Relaxed surfaces of ErNi2B2 (C2/c)

Miller indices refer to the conventional cell with roughly a = 8.3 Å, b = 5.2 Å, c = 6.8 Å, beta = 126.8°. A slab's termination, or an adsorbate's site, needn't be the most stable one. Unless it was free, the lattice is the bulk crystal's, which may come from another functional.

A (11-1) slab (8 B, 4 Er and 8 Ni atoms), relaxed in RPBE:
20
Lattice="4.9716 0 0 -1.3383 5.9737 0 0 0 22.4448" pbc="T T F"
Er 3.784 1.336 7.799
Ni 2.448 3.793 8.003
B 1.282 2.28 8.439
Ni 0.107 3.907 8.997
Ni 1.387 0.409 9.106
B 3.451 5.12 9.061
B 1.696 5.234 9.228
B 0.289 2.025 9.872
Ni 4.109 0.412 10.519
Er 2.695 3.046 10.697
Er 0.236 5.491 11.748
Ni 0.16 2.151 11.926
B 3.981 0.538 12.572
B 1.235 3.302 13.217
Ni 2.882 2.154 13.339
B -0.52 3.416 13.384
Ni 2.825 4.63 13.448
B 2.987 0.283 14.006
Ni 0.483 4.743 14.442
Er 0.486 1.226 14.645

A (11-1) slab with H added as an adsorbate (8 B, 4 Er, 1 H and 8 Ni atoms), relaxed in RPBE with the first 10 atoms held:
21
Lattice="4.9716 0 0 -1.3383 5.9737 0 0 0 22.4448" pbc="T T F"
Er 3.784 1.336 6.549
Ni 2.448 3.793 6.753
B 1.282 2.28 7.189
Ni 0.107 3.907 7.747
B 3.451 5.12 7.811
Ni 1.387 0.409 7.856
B 1.696 5.234 7.978
B 0.289 2.025 8.622
Ni 4.109 0.412 9.269
Er 2.695 3.046 9.447
Er 0.232 5.458 10.482
Ni 0.153 2.149 10.686
B 4.009 0.531 11.301
B 1.209 3.296 12.001
Ni 2.882 2.133 12.101
Ni 2.778 4.598 12.14
B -0.524 3.428 12.157
B 3.015 0.25 12.709
Ni 0.515 4.729 13.313
Er 0.494 1.151 13.436
H -0.217 5.331 14.6

A (11-1) slab with H added as an adsorbate (8 B, 4 Er, 1 H and 8 Ni atoms), relaxed in RPBE with the first 10 atoms held:
21
Lattice="4.9716 0 0 -1.3383 5.9737 0 0 0 22.4448" pbc="T T F"
Er 3.784 1.336 6.549
Ni 2.448 3.793 6.753
B 1.282 2.28 7.189
Ni 0.107 3.907 7.747
B 3.451 5.12 7.811
Ni 1.387 0.409 7.856
B 1.696 5.234 7.978
B 0.289 2.025 8.622
Ni 4.109 0.412 9.269
Er 2.695 3.046 9.447
Er 0.262 5.541 10.545
Ni 0.174 2.138 10.665
B 4.01 0.545 11.361
B 1.242 3.307 11.928
Ni 2.882 2.173 12.021
B -0.531 3.412 12.095
Ni 2.819 4.626 12.162
B 3.06 0.314 12.908
Ni 0.464 4.715 13.144
Er 0.496 1.271 13.394
H 3.439 0.627 14.08

A (11-1) slab with N added as an adsorbate (8 B, 4 Er, 1 N and 8 Ni atoms), relaxed in RPBE with the first 10 atoms held:
21
Lattice="4.9716 0 0 -1.3383 5.9737 0 0 0 22.4448" pbc="T T F"
Er 3.784 1.336 6.549
Ni 2.448 3.793 6.753
B 1.282 2.28 7.189
Ni 0.107 3.907 7.747
B 3.451 5.12 7.811
Ni 1.387 0.409 7.856
B 1.696 5.234 7.978
B 0.289 2.025 8.622
Ni 4.109 0.412 9.269
Er 2.695 3.046 9.447
Er 0.233 5.52 10.508
Ni 0.172 2.142 10.68
B 3.99 0.543 11.364
B 1.212 3.337 11.923
Ni 2.86 2.181 11.974
B -0.544 3.456 12.074
Ni 2.801 4.635 12.11
B 3.023 0.311 12.803
Ni 0.485 4.627 13.275
Er 0.448 1.373 13.538
N 2.349 0.373 14.036
